Relaxed structures from a DFT study of the gas-phase reaction Ru(C2H5)Cp(CO) + SiF(OH)(OSiH3)2 → RuH(OSiF(OSiH3)2)(C2H5)Cp(CO); second reactant: a molecular model of a silanol beside a fluoride, surface modeled: silica

They can include metastable forms and fragments. Learned potentials proposed many of the starting structures.

A free molecule (8 C, 1 F, 17 H, 4 O, 1 Ru and 3 Si atoms, singlet), relaxed in ωB97X-D3(BJ):
34
pbc="F F F"
Ru -0.276 1.18 0.487
C 0.473 1.774 -1.448
H 1.227 1 -1.645
H -0.348 1.587 -2.151
C 1.034 3.18 -1.595
H 1.909 3.357 -0.949
H 0.289 3.957 -1.361
H 1.363 3.352 -2.635
C 1.116 2.385 1.652
H 1.259 3.452 1.488
C 0.147 1.786 2.52
H -0.58 2.317 3.132
C 0.328 0.361 2.465
H -0.255 -0.391 2.993
C 1.413 0.095 1.583
H 1.746 -0.896 1.279
C 1.903 1.328 1.084
H 2.718 1.447 0.372
C -1.551 2.41 -0.054
O -2.331 3.185 -0.365
H -1.688 0.679 0.978
O -0.62 -0.438 -0.74
Si -1.356 -1.734 -0.211
F -2.875 -1.466 0.219
O -1.385 -2.878 -1.377
Si -0.752 -2.832 -2.894
H -1.369 -1.749 -3.7
H -1.037 -4.142 -3.532
H 0.719 -2.629 -2.845
O -0.658 -2.413 1.111
Si -0.246 -3.966 1.444
H 0.794 -4.447 0.497
H -1.424 -4.866 1.379
H 0.314 -3.985 2.82

The reactants' complex (8 C, 1 F, 17 H, 4 O, 1 Ru and 3 Si atoms, singlet), relaxed in ωB97X-D3(BJ):
34
pbc="F F F"
Ru 1.702 -0.834 -0.467
C 1.266 0.219 -2.218
H 0.888 1.247 -2.17
H 0.717 -0.378 -2.956
C 2.741 0.083 -2.255
H 3.144 -0.612 -3.002
H 3.309 1.023 -2.245
H 3.217 -0.381 -1.21
C 2.33 -2.963 -0.157
H 3.339 -3.327 -0.351
C 1.861 -2.453 1.078
H 2.431 -2.371 2.002
C 0.493 -2.049 0.886
H -0.161 -1.628 1.649
C 0.116 -2.36 -0.457
H -0.873 -2.21 -0.888
C 1.261 -2.908 -1.114
H 1.305 -3.259 -2.145
C 1.736 0.714 0.567
O 1.728 1.636 1.257
O -1.381 0.786 -0.652
H -0.496 0.384 -0.763
Si -2.204 0.486 0.705
F -2.711 -1.026 0.716
O -3.487 1.468 0.73
Si -4.104 2.606 -0.29
H -4.414 2.004 -1.61
H -5.348 3.125 0.328
H -3.133 3.715 -0.463
O -1.329 0.656 2.055
Si -1.048 1.884 3.118
H -0.837 3.159 2.388
H 0.153 1.535 3.91
H -2.216 2.029 4.024
